Relaxed structures from a DFT study of one triplet O2 molecule in densified amorphous SiO2

They can include metastable forms, forms that only their symmetry keeps from distorting, and reference structures, such as a clean host or a free molecule. Many lattices were held, and may come from another functional. Learned potentials proposed many of the starting structures, and made any amorphous part.

A cell of the film with one added O2 (82 O and 40 Si atoms, net moment 2 μB), relaxed in r2SCAN+rVV10:
122
Lattice="11.391 0.0781 -0.3964 0.078 11.807 0.0343 -0.3978 0.0346 11.3801" pbc="T T T"
Si 10.938 3.839 -0.202
Si 6.995 1.059 -0.127
Si 2.343 4.938 0.142
O 3.02 8.887 0.088
Si 4.118 0.883 0.159
O 11.239 2.312 0.277
Si 6.594 4.018 0.264
O 7.718 5.192 0.265
O 7.323 2.572 0.357
Si 10.654 10.667 0.371
Si 4.417 9.603 0.527
O 0.858 10.316 0.694
O 3.991 11.161 0.651
O 2.304 6.32 0.987
O 9.856 9.407 0.985
O 2.898 3.805 1.132
O 10.44 4.616 1.147
O 7.142 11.76 1.097
O 10.193 0.119 1.271
O 4.361 1.759 1.504
O 5.536 4.12 1.49
Si 10.775 1.571 1.646
Si 4.199 3.31 1.932
O 5.01 8.983 1.9
O 8.775 7.413 2.217
O 9.656 2.485 2.387
O 6.302 6.647 2.422
Si 9.254 8.943 2.41
Si 9.779 4.098 2.544
Si 2.317 6.777 2.545
Si 7.127 11.305 2.648
O 1.28 8.025 2.676
O 8.345 4.811 2.756
O 8.002 9.925 2.817
Si 7.817 6.327 2.94
Si 5.255 7.782 2.952
O 0.62 1.317 3.059
O 3.793 7.139 3.096
O 5.6 11.171 3.211
O 2.978 0.321 3.397
O 7.749 0.718 3.423
O 3.912 3.567 3.496
O 1.983 5.5 3.492
O 10.459 8.922 3.514
O 10.709 4.415 3.827
O 0.959 10.568 3.752
Si 1.453 0.268 3.95
Si 0.689 8.971 3.874
Si 4.28 11.341 4.13
Si 2.886 4.471 4.38
O 5.873 8.252 4.397
O 7.866 6.573 4.536
O 3.612 9.932 4.62
Si 7.997 0.759 5.007
O 1.764 3.52 5.049
O 1.519 8.422 5.175
O 9.48 0.235 5.345
O 4.556 0.363 5.442
Si 6.839 7.428 5.438
O 1.413 0.693 5.517
Si 0.232 3.855 5.463
O 3.76 5.219 5.511
O 7.672 2.196 5.682
O 11.041 2.578 5.743
O 7.106 11.444 5.707
Si 2.79 9.198 5.816
O 5.98 6.403 6.324
O 10.01 7.094 6.326
O 7.722 8.397 6.405
O 5.744 3.772 6.469
O 10.048 9.724 6.532
O 0.309 5.039 6.565
Si 4.965 5.186 6.587
O 3.935 8.326 6.601
Si 5.767 11.768 6.555
Si 0.604 1.346 6.769
Si 9.928 11.308 6.781
Si 9.256 8.38 6.95
O 2.116 10.179 6.932
Si 6.736 2.605 6.958
Si 10.582 5.791 7.097
O 5.413 10.421 7.324
O 5.943 1.266 7.442
O 9.451 4.659 7.36
O -0.153 0.134 7.543
O 1.915 6.936 7.666
Si 4.718 9.055 7.826
O 8.813 11.592 7.926
O 1.403 2.069 7.997
O 4.386 5.343 8.089
O 7.603 3.089 8.229
O 3.08 0.225 8.412
Si 2.475 10.563 8.466
O 11.068 6.289 8.567
O 5.785 8.184 8.642
O 9.378 8.264 8.58
Si 8.591 4.274 8.671
O 3.682 2.921 8.754
O 2.234 7.252 8.805
O 3.612 9.513 8.904
Si 2.659 1.695 8.954
O 7.754 5.605 9.112
Si 4.073 4.379 9.34
Si 10.401 7.409 9.54
Si 8.422 11.264 9.456
O 7.409 10.026 9.567
O 1.326 10.359 9.58
O 9.479 3.822 9.953
Si 6.41 8.85 9.994
O 7.664 0.742 10.107
O 2.9 5.057 10.224
O 9.793 10.922 10.227
O 5.382 4.19 10.258
O 2.514 1.482 10.583
Si 7.923 6.296 10.581
O 0.18 8.209 10.596
O 5.087 1.03 10.659
O 9.504 6.695 10.697
O 7.098 7.652 10.792
Si 1.178 9.442 10.926
O 5.263 9.492 10.907
O 0.479 4.521 11.04

A cell of the film with one added O2 (82 O and 40 Si atoms, net moment 2 μB), relaxed in r2SCAN+rVV10:
122
Lattice="11.391 0.0781 -0.3964 0.078 11.807 0.0343 -0.3978 0.0346 11.3801" pbc="T T T"
Si 10.973 3.857 -0.21
Si 6.979 1.081 -0.119
Si 4.119 0.862 0.145
Si 2.314 4.979 0.075
O 3.018 8.894 0.124
Si 6.552 4.069 0.183
O 7.705 5.216 0.222
O 11.299 2.337 0.271
O 7.259 2.615 0.326
Si 10.66 10.699 0.367
Si 4.43 9.591 0.546
O 0.866 10.36 0.707
O 4.017 11.15 0.671
O 2.834 3.779 1.005
O 2.256 6.316 0.984
O 9.871 9.446 0.993
O 7.121 11.813 1.135
O 10.19 0.163 1.245
O 10.552 4.649 1.157
O 5.429 4.196 1.35
O 4.353 1.772 1.465
Si 10.801 1.599 1.63
Si 4.135 3.329 1.826
O 5.027 8.981 1.921
O 8.782 7.455 2.168
O 9.681 2.526 2.354
O 6.322 6.653 2.407
Si 9.254 8.976 2.406
Si 9.844 4.136 2.53
Si 2.294 6.78 2.537
O 8.429 4.879 2.686
O 1.277 8.042 2.68
Si 7.115 11.317 2.672
O 7.99 9.935 2.812
Si 7.85 6.365 2.906
Si 5.254 7.76 2.954
O 0.632 1.321 3.055
O 3.79 7.111 3.055
O 5.595 11.166 3.245
O 2.987 0.311 3.422
O 3.807 3.568 3.378
O 7.753 0.692 3.482
O 1.944 5.524 3.505
O 10.446 8.937 3.522
O 6.47 3.056 3.581
O 0.957 10.571 3.748
O 10.724 4.422 3.853
Si 0.675 8.979 3.878
Si 1.454 0.268 3.951
O 6.375 4.151 4.113
Si 4.279 11.331 4.171
Si 2.864 4.466 4.338
O 5.845 8.2 4.42
O 7.911 6.613 4.501
O 3.614 9.918 4.666
O 1.773 3.511 5.046
Si 7.978 0.708 5.069
O 1.485 8.424 5.188
O 9.476 0.208 5.369
O 3.822 5.163 5.429
Si 6.85 7.389 5.435
O 4.565 0.359 5.48
O 1.4 0.687 5.516
Si 0.253 3.861 5.483
O 7.654 2.127 5.78
O 11.05 2.589 5.767
Si 2.763 9.176 5.838
O 7.093 11.382 5.763
O 6.032 6.306 6.297
O 9.999 7.068 6.332
O 7.708 8.358 6.426
O 5.686 3.685 6.625
O 0.373 5.063 6.567
Si 4.96 5.136 6.572
O 3.848 8.234 6.631
O 10.031 9.706 6.554
Si 5.746 11.708 6.606
Si 0.599 1.333 6.774
Si 9.931 11.291 6.805
O 2.109 10.177 6.947
Si 9.247 8.353 6.96
Si 6.723 2.535 7.058
Si 10.655 5.81 7.114
O 5.327 10.343 7.316
O 9.565 4.65 7.439
O 5.948 1.178 7.535
O -0.148 0.117 7.551
Si 4.654 8.969 7.842
O 8.819 11.611 7.942
O 1.415 2.035 7.996
O 4.285 5.381 8.019
O 7.649 3.063 8.264
O 3.116 0.199 8.426
Si 2.478 10.547 8.484
O 9.384 8.246 8.59
Si 8.623 4.264 8.691
O 5.761 8.142 8.651
O 3.637 2.946 8.793
O -0.173 6.317 8.918
O 3.543 9.417 8.922
Si 2.665 1.673 8.959
O 7.778 5.607 9.078
Si 4.03 4.437 9.296
Si 10.453 7.424 9.529
O 7.37 10.05 9.522
Si 8.411 11.272 9.464
O 1.333 10.395 9.61
O 9.452 3.813 10.009
Si 6.41 8.848 9.974
O 7.675 0.744 10.146
O 5.387 4.26 10.152
O 2.895 5.175 10.184
O 9.784 10.906 10.222
Si 7.955 6.304 10.543
O 5.085 1.008 10.639
O 2.501 1.433 10.578
O 0.192 8.243 10.621
O 9.552 6.658 10.654
O 7.169 7.683 10.756
O 0.464 4.556 10.937
O 5.263 9.463 10.909
Si 1.19 9.473 10.952

A cell of the film with one added O2 (82 O and 40 Si atoms, net moment 2 μB), relaxed in r2SCAN+rVV10:
122
Lattice="11.391 0.0781 -0.3964 0.078 11.807 0.0343 -0.3978 0.0346 11.3801" pbc="T T T"
Si 10.871 3.808 -0.183
Si 7.011 1.097 -0.119
Si 2.285 4.886 0.102
Si 4.144 0.904 0.157
Si 6.578 4.057 0.244
O 7.687 5.251 0.235
O 4.932 6.617 0.192
O 3.034 8.934 0.15
O 11.164 2.278 0.287
O 7.326 2.619 0.349
Si 10.64 10.667 0.389
Si 4.459 9.635 0.537
O 0.851 10.347 0.729
O 4.03 11.187 0.665
O 2.243 6.29 0.928
O 9.852 9.387 0.973
O 2.898 3.805 1.116
O 7.143 11.791 1.103
O 10.405 4.593 1.171
O 10.152 0.095 1.314
O 4.377 1.777 1.501
O 5.539 4.141 1.487
Si 10.741 1.549 1.673
Si 4.203 3.328 1.919
O 5.088 8.999 1.89
O 8.77 7.398 2.217
O 9.645 2.469 2.442
Si 9.245 8.931 2.4
O 6.303 6.633 2.467
Si 2.301 6.774 2.483
Si 9.763 4.084 2.578
O 1.26 8.016 2.648
Si 7.118 11.299 2.643
O 8.328 4.798 2.77
O 7.991 9.914 2.796
O 0.618 1.3 3.046
Si 7.819 6.319 2.962
O 3.779 7.169 3.008
Si 5.259 7.787 2.951
O 5.595 11.159 3.216
O 2.978 0.3 3.382
O 7.734 0.695 3.44
O 1.989 5.506 3.45
O 3.916 3.577 3.482
O 10.45 8.918 3.505
O 0.959 10.552 3.746
Si 1.454 0.253 3.934
O 10.698 4.426 3.854
Si 0.68 8.957 3.857
Si 4.277 11.337 4.137
Si 2.887 4.487 4.352
O 5.852 8.234 4.417
O 7.88 6.578 4.556
O 3.61 9.933 4.653
Si 7.974 0.739 5.022
O 1.771 3.534 5.026
O 1.504 8.406 5.161
O 9.472 0.248 5.349
O 4.563 0.385 5.429
O 1.422 0.689 5.497
Si 0.252 3.876 5.473
O 3.762 5.252 5.47
Si 6.837 7.419 5.453
O 7.635 2.184 5.669
O 7.098 11.419 5.745
O 11.072 2.598 5.763
Si 2.765 9.178 5.822
O 5.983 6.388 6.341
O 10.031 7.103 6.336
O 7.725 8.385 6.421
O 5.701 3.756 6.451
O 10.027 9.74 6.545
O 0.369 5.074 6.562
Si 4.942 5.182 6.572
O 3.874 8.263 6.612
Si 5.741 11.758 6.566
Si 0.628 1.343 6.757
Si 9.936 11.328 6.781
Si 6.707 2.603 6.945
O 2.09 10.156 6.943
Si 9.262 8.38 6.96
Si 10.662 5.831 7.117
O 5.305 10.412 7.303
O 9.548 4.695 7.437
O -0.131 0.13 7.525
O 5.938 1.254 7.455
Si 4.675 9.014 7.818
O 8.848 11.664 7.937
O 1.451 2.035 7.982
O 4.33 5.32 8.064
O 7.602 3.13 8.178
O 3.108 0.16 8.44
Si 2.461 10.515 8.483
O 5.819 8.224 8.607
O 9.41 8.264 8.59
O 3.744 2.852 8.706
Si 8.587 4.295 8.669
Si 2.7 1.649 8.939
O -0.163 6.311 8.934
O 3.543 9.395 8.906
O 7.741 5.629 9.088
Si 4.031 4.331 9.3
Si 10.461 7.426 9.538
O 7.409 10.097 9.508
Si 8.443 11.319 9.456
O 1.325 10.375 9.618
O 9.4 3.807 9.985
Si 6.438 8.908 9.955
O 7.696 0.79 10.128
O 2.77 4.923 10.129
O 9.795 10.938 10.243
O 5.327 4.2 10.255
O 4.279 7.008 10.427
Si 7.94 6.331 10.549
O 2.539 1.486 10.573
O 0.203 8.233 10.645
O 5.111 1.056 10.654
O 9.544 6.659 10.651
O 7.176 7.728 10.744
O 5.285 9.547 10.876
O 0.413 4.466 11.043
Si 1.19 9.473 10.975

A cell of the film with one added O2 (82 O and 40 Si atoms, net moment 2 μB), relaxed in r2SCAN+rVV10:
122
Lattice="11.391 0.0781 -0.3964 0.078 11.807 0.0343 -0.3978 0.0346 11.3801" pbc="T T T"
Si 10.995 3.805 -0.166
Si 6.989 1.041 -0.138
Si 2.344 4.953 0.106
Si 4.132 0.87 0.162
Si 6.624 4.015 0.226
O 7.769 5.171 0.242
O 3.015 8.901 0.16
O 7.332 2.559 0.313
O 11.356 2.314 0.369
Si 10.662 10.722 0.384
Si 4.446 9.58 0.544
O 4.048 11.144 0.647
O 0.875 10.407 0.745
O 2.229 6.307 0.986
O 9.884 9.454 0.993
O 2.959 3.828 1.073
O 10.532 4.651 1.149
O 7.097 11.752 1.101
O 10.156 0.169 1.273
O 4.374 1.75 1.501
O 5.587 4.111 1.47
Si 10.785 1.586 1.701
Si 4.238 3.313 1.895
O 5.046 8.984 1.923
O 8.785 7.433 2.073
O 9.672 2.542 2.4
O 6.313 6.647 2.428
Si 9.246 8.95 2.381
Si 9.874 4.152 2.548
Si 2.299 6.754 2.545
Si 7.08 11.265 2.642
O 1.258 7.991 2.721
O 8.451 4.892 2.768
O 7.964 9.887 2.791
Si 7.858 6.39 2.882
O 3.788 7.129 3.046
Si 5.252 7.77 2.966
O 0.589 1.283 3.147
O 5.566 11.133 3.241
O 2.962 0.268 3.426
O 7.713 0.646 3.445
O 3.959 3.557 3.459
O 2.024 5.468 3.497
O 10.417 8.888 3.521
O 10.902 4.426 3.764
O 0.928 10.53 3.79
Si 0.649 8.936 3.909
Si 1.442 0.221 3.994
Si 4.258 11.296 4.18
Si 2.953 4.449 4.366
O 7.946 6.787 4.445
O 5.816 8.231 4.436
O 3.581 9.892 4.691
Si 7.919 0.632 5.034
O 1.871 3.486 5.078
O 8.898 4.105 5.249
O 1.452 8.397 5.23
O 9.428 0.175 5.356
Si 6.854 7.442 5.434
O 4.549 0.326 5.486
Si 0.343 3.865 5.46
O 3.845 5.204 5.472
O 1.43 0.645 5.558
O 7.506 2.041 5.694
O 11.11 2.598 5.737
O 7.957 4.646 5.8
O 7.056 11.302 5.752
Si 2.735 9.154 5.871
O 6.051 6.328 6.279
O 9.964 6.973 6.399
O 0.43 5.076 6.545
O 7.72 8.366 6.461
O 10.064 9.66 6.527
O 5.668 3.674 6.629
Si 4.992 5.152 6.603
Si 5.729 11.675 6.614
O 3.822 8.212 6.661
Si 0.608 1.324 6.785
Si 9.92 11.249 6.778
Si 6.699 2.502 7.03
Si 9.267 8.318 6.974
O 2.096 10.159 6.986
Si 10.774 5.797 7.182
O 5.303 10.323 7.344
O -0.186 0.121 7.535
O 5.936 1.149 7.543
O 9.834 4.578 7.677
Si 4.636 8.947 7.867
O 8.806 11.524 7.924
O 1.41 2.012 8.025
O 4.363 5.381 8.074
O 7.739 3.01 8.162
O 3.121 0.19 8.459
Si 2.478 10.539 8.517
O 5.752 8.109 8.65
O 9.426 8.248 8.603
Si 8.702 4.165 8.738
O 3.645 2.945 8.796
O -0.014 6.421 8.918
Si 2.673 1.67 8.979
O 3.535 9.4 8.957
O 7.813 5.494 9.083
Si 4.059 4.421 9.332
Si 10.507 7.439 9.539
O 7.398 9.985 9.548
Si 8.419 11.219 9.457
O 1.333 10.406 9.645
Si 6.423 8.787 9.974
O 7.654 0.694 10.104
O 9.438 3.678 10.097
O 5.383 4.22 10.237
O 2.904 5.157 10.198
O 9.798 10.923 10.234
Si 8.001 6.237 10.528
O 5.085 1.034 10.64
O 2.511 1.454 10.604
O 9.6 6.596 10.604
O 7.191 7.604 10.718
O 0.173 8.283 10.702
O 5.278 9.398 10.915
O 0.503 4.474 10.975
Si 1.191 9.501 10.999

A cell of the film with one added O2 (82 O and 40 Si atoms, net moment 2 μB), relaxed in r2SCAN+rVV10:
122
Lattice="11.391 0.0781 -0.3964 0.078 11.807 0.0343 -0.3978 0.0346 11.3801" pbc="T T T"
Si 7.001 1.098 -0.198
Si 10.893 3.997 -0.158
Si 4.128 0.91 0.092
Si 2.328 5.024 0.068
O 2.983 8.949 0.076
O 7.319 2.63 0.236
Si 6.574 4.074 0.191
O 7.686 5.263 0.203
O 11.239 2.484 0.318
Si 10.612 10.717 0.324
Si 4.403 9.631 0.482
O 0.824 10.413 0.638
O 4.009 11.195 0.598
O 2.348 6.384 0.948
O 2.924 3.856 0.995
O 9.869 9.467 1.009
O 10.134 0.232 1.129
O 7.129 11.826 1.056
O 10.416 4.751 1.206
O 4.352 1.792 1.433
O 5.548 4.14 1.446
Si 10.735 1.648 1.606
Si 4.189 3.345 1.842
O 5.005 9.005 1.848
O 8.698 7.463 2.143
O 9.627 2.55 2.378
O 6.234 6.665 2.409
Si 9.207 8.977 2.393
Si 2.291 6.819 2.509
Si 9.738 4.163 2.566
O 1.21 8.028 2.639
Si 7.088 11.354 2.603
O 8.286 4.849 2.731
O 7.969 9.978 2.782
Si 7.764 6.369 2.89
Si 5.214 7.828 2.934
O 0.58 1.314 2.995
O 3.736 7.23 3.107
O 5.564 11.187 3.161
O 2.949 0.294 3.298
O 7.678 0.765 3.405
O 3.866 3.577 3.4
O 1.964 5.518 3.423
O 10.393 8.909 3.515
O 0.895 10.565 3.672
Si 0.62 8.972 3.837
Si 1.425 0.254 3.851
O 10.643 4.466 3.871
Si 4.244 11.348 4.081
Si 2.86 4.477 4.304
O 5.85 8.3 4.37
O 7.859 6.64 4.48
O 3.577 9.94 4.583
Si 7.942 0.758 4.988
O 1.733 3.534 4.971
O 1.451 8.446 5.143
O 9.43 0.215 5.27
O 4.516 0.382 5.39
O 1.43 0.695 5.407
O 3.758 5.2 5.429
Si 6.818 7.457 5.396
Si 0.223 3.874 5.451
O 7.653 2.188 5.691
O 11.05 2.576 5.705
O 7.053 11.439 5.69
Si 2.739 9.204 5.767
O 5.961 6.402 6.247
O 9.974 7.054 6.294
O 7.699 8.401 6.385
O 10.037 9.695 6.436
O 5.726 3.771 6.47
Si 4.943 5.189 6.526
O 3.829 8.263 6.549
Si 5.701 11.756 6.525
O 0.358 5.047 6.565
Si 0.625 1.319 6.666
Si 9.924 11.279 6.684
Si 9.244 8.365 6.894
O 2.109 10.215 6.88
Si 6.714 2.601 6.962
Si 10.636 5.812 7.096
O 5.29 10.387 7.244
O -0.129 0.075 7.385
O 5.909 1.251 7.424
O 9.545 4.66 7.44
Si 4.631 8.997 7.762
O 1.473 2.008 7.872
O 8.838 11.569 7.857
O 4.333 5.387 8.009
O 7.605 3.112 8.215
O 3.142 0.19 8.407
Si 2.466 10.556 8.426
O 9.387 8.291 8.525
O 5.727 8.159 8.574
O 3.667 2.961 8.707
Si 8.573 4.312 8.678
Si 2.7 1.684 8.882
O 10.383 1.769 8.949
O -0.196 6.334 8.896
O 3.513 9.408 8.851
O 7.712 5.655 9.039
Si 4.016 4.444 9.272
O 7.306 10.064 9.41
Si 8.383 11.248 9.372
Si 10.429 7.462 9.486
O 1.306 10.407 9.538
O -0.135 1.07 9.936
Si 6.361 8.868 9.899
O 7.668 0.74 10.044
O 9.383 3.958 10.043
O 2.818 5.155 10.102
O 5.312 4.279 10.218
O 9.704 10.822 10.183
O 2.527 1.501 10.512
Si 7.914 6.347 10.506
O 5.094 1.06 10.588
O 9.508 6.718 10.609
O 0.17 8.27 10.588
O 7.12 7.723 10.709
O 5.222 9.496 10.832
Si 1.155 9.514 10.898
O 0.425 4.662 11.04

A cell of the film with one added O2 (82 O and 40 Si atoms, net moment 2 μB), relaxed in r2SCAN+rVV10:
122
Lattice="11.6422 0.1301 0.0149 0.13 11.452 -0.1312 0.0149 -0.1336 11.8548" pbc="T T T"
O 8.407 1.801 0.008
Si 2.755 4.29 -0.012
Si 9.213 5.999 0.122
O 0.274 7.159 0.183
Si 2.798 1.469 0.291
Si 11.318 3.62 0.277
O 7.646 5.667 0.336
O 10.316 11.387 0.47
O 4.064 0.517 0.593
O 3.139 5.7 0.698
O 3.2 2.96 0.822
Si 5.685 11.437 0.75
Si 6.721 4.495 0.993
Si 3.611 7.235 0.955
O 1.515 0.915 1.091
O 5.222 7.374 1.087
Si 6.333 8.537 1.306
Si 7.854 1.877 1.525
O 9.695 6.785 1.464
O 5.636 10.007 1.546
O 6.459 1.067 1.676
Si 11.284 7.053 1.685
O 7.688 3.45 1.774
O 11.237 3.296 1.868
Si 10.116 11.477 2.064
O 5.725 4.863 2.231
O 0.316 5.609 2.311
O 2.977 7.812 2.334
O 2.323 10.34 2.403
Si 1.343 0.242 2.534
O 9.018 1.305 2.489
O 7.22 8.089 2.581
O 11.572 11.517 2.734
O 11.503 8.205 2.78
O 9.389 10.216 2.756
Si 11.403 4.411 3.048
Si 2.793 9.095 3.309
O 1.838 1.288 3.666
Si 5.9 4.369 3.782
O 10.008 4.64 3.82
O 5.791 2.762 4.046
O 0.968 3.804 3.995
Si 7.628 7.942 4.143
O 4.151 9.557 4.06
O 7.363 4.772 4.314
O 8.833 6.88 4.39
Si 0.16 8.235 4.361
O 1.679 8.79 4.447
Si 9.387 10.175 4.39
O 11.016 2.076 4.572
Si 0.956 2.305 4.572
O 4.707 5.07 4.605
Si 8.833 5.284 4.714
O 8.063 9.364 4.773
O 5.418 0.275 4.898
O 10.712 9.416 4.934
O 9.153 0.224 5.106
O 6.4 7.495 5.065
Si 5.459 1.844 5.332
O 0.1 6.872 5.255
Si 4.549 10.55 5.276
O 2.309 5.503 5.615
Si 10.22 1.271 5.712
Si 3.874 5.715 5.809
O 4.027 2.273 5.948
O 4.038 7.333 5.894
O 3.233 11.287 5.897
O 1.53 2.181 6.059
O 9.047 4.896 6.282
Si 5.465 7.991 6.278
Si 1.058 6.175 6.377
O 5.303 9.6 6.376
O 11.368 0.436 6.474
Si 2.838 1.366 6.547
O 6.453 2.06 6.574
O 9.497 2.316 6.687
O 0.359 4.945 7.143
O 4.41 5.165 7.255
O 8.804 7.798 7.334
Si 9.137 3.723 7.404
O 1.524 7.243 7.503
O 9.929 7.435 7.646
O 0.616 9.648 7.605
O 5.944 7.28 7.674
Si 11.386 11.112 7.743
O 9.791 10.685 7.797
O 2.725 1.299 8.141
Si 6.778 2.183 8.152
O 7.777 3.453 8.226
Si 5.059 6.114 8.412
O 7.434 0.754 8.535
Si 1.248 8.485 8.497
O 10.179 4.065 8.583
Si 0.088 4.37 8.631
Si 8.626 11.083 8.863
O 0.32 0.493 8.983
O 0.987 3.084 9.005
Si 1.536 1.567 9.209
O 5.567 2.553 9.194
O 2.617 9.034 9.185
O 3.924 6.834 9.306
O 5.851 5.158 9.441
O 7.786 9.78 9.382
O 0.29 5.544 9.73
O 0.167 8.116 9.66
Si 3.772 8.272 10.027
O 5.207 9.033 9.993
O 9.495 0.271 10.066
Si 5.24 3.83 10.162
O 3.636 4.039 10.443
Si 11.336 6.966 10.529
Si 6.654 9.559 10.526
O 2.303 1.373 10.618
O 9.707 6.788 10.706
O 6.418 11.028 11.176
O 10.998 2.115 11.324
Si 9.823 0.998 11.42
O 3.227 8.036 11.537
O 5.942 3.669 11.621
O 1.148 3.963 11.713
O 7.163 8.571 11.741
O 10.127 4.518 11.812

A cell of the film with one added O2 (82 O and 40 Si atoms, net moment 2 μB), relaxed in r2SCAN+rVV10:
122
Lattice="11.6422 0.1301 0.0149 0.13 11.452 -0.1312 0.0149 -0.1336 11.8548" pbc="T T T"
O 8.392 1.854 0.014
Si 2.766 4.303 -0.014
O 10.119 4.645 -0.015
Si 9.213 5.99 0.124
O 0.275 7.099 0.159
O 0.867 9.738 0.203
Si 2.818 1.49 0.298
Si 11.331 3.615 0.296
O 7.647 5.666 0.342
O 10.241 11.409 0.468
O 4.068 0.514 0.586
O 3.138 5.713 0.701
Si 5.69 11.438 0.746
O 3.243 2.979 0.812
Si 3.618 7.247 0.943
Si 6.714 4.503 1.003
O 1.543 0.983 1.136
O 5.228 7.378 1.09
Si 6.341 8.54 1.301
Si 7.844 1.895 1.536
O 9.695 6.799 1.454
O 5.642 10.008 1.543
O 6.457 1.07 1.675
Si 11.288 7.042 1.67
O 7.67 3.463 1.803
O 11.252 3.287 1.887
Si 10.101 11.498 2.067
O 5.72 4.882 2.239
O 0.305 5.601 2.317
O 2.973 7.857 2.302
O 9.004 1.323 2.506
O 2.353 10.402 2.459
Si 1.349 0.287 2.563
O 7.235 8.094 2.571
O 11.57 11.545 2.709
O 11.525 8.202 2.754
O 9.393 10.223 2.754
Si 11.392 4.409 3.063
Si 2.806 9.115 3.312
O 1.827 1.319 3.71
Si 5.894 4.37 3.784
O 9.988 4.634 3.817
O 5.773 2.761 4.037
O 0.943 3.826 4.039
Si 7.628 7.938 4.136
O 4.169 9.541 4.074
O 7.352 4.761 4.339
Si 0.172 8.224 4.34
O 8.823 6.871 4.399
O 1.69 8.779 4.438
Si 9.395 10.165 4.386
O 11.003 2.084 4.59
Si 0.939 2.326 4.615
O 4.702 5.074 4.601
Si 8.823 5.276 4.727
O 8.075 9.351 4.776
O 5.42 0.275 4.911
O 10.726 9.408 4.913
O 6.381 7.502 5.038
O 9.15 0.211 5.106
O 0.106 6.857 5.232
Si 5.445 1.848 5.328
Si 4.555 10.544 5.287
O 2.323 5.479 5.632
Si 10.209 1.26 5.717
Si 3.886 5.705 5.823
O 4.008 2.269 5.935
O 4.043 7.323 5.927
O 3.231 11.279 5.895
O 1.514 2.182 6.101
O 9.053 4.892 6.295
Si 5.477 7.987 6.278
Si 1.056 6.155 6.358
O 5.309 9.595 6.389
O 11.363 0.422 6.466
Si 2.833 1.356 6.553
O 6.433 2.089 6.572
O 9.476 2.297 6.691
O 0.338 4.936 7.127
O 4.454 5.144 7.251
Si 9.134 3.709 7.409
O 1.519 7.229 7.476
O 0.62 9.645 7.608
O 5.996 7.264 7.657
Si 11.39 11.109 7.742
O 9.798 10.68 7.808
Si 6.767 2.183 8.15
O 2.747 1.275 8.15
O 7.776 3.445 8.236
Si 5.106 6.102 8.4
O 7.414 0.741 8.504
Si 1.243 8.46 8.476
O 10.189 4.025 8.583
Si 0.094 4.343 8.613
Si 8.622 11.093 8.854
O 0.325 0.503 8.968
O 1.016 3.076 8.988
Si 1.552 1.56 9.209
O 5.566 2.552 9.203
O 2.621 8.995 9.155
O 3.962 6.827 9.277
O 5.883 5.154 9.446
O 7.798 9.784 9.38
O 0.139 8.06 9.608
O 0.297 5.503 9.721
Si 3.792 8.26 9.996
O 5.215 9.043 9.967
O 9.469 0.328 10.05
Si 5.249 3.835 10.167
O 3.644 4.062 10.437
Si 11.329 6.922 10.507
Si 6.66 9.562 10.517
O 2.305 1.381 10.628
O 9.702 6.754 10.689
O 1.033 10.294 11.06
O 6.425 11.029 11.173
O 11 2.115 11.338
Si 9.793 1.031 11.417
O 3.251 8.027 11.507
O 5.939 3.674 11.631
O 1.161 3.954 11.726
O 7.16 8.569 11.731
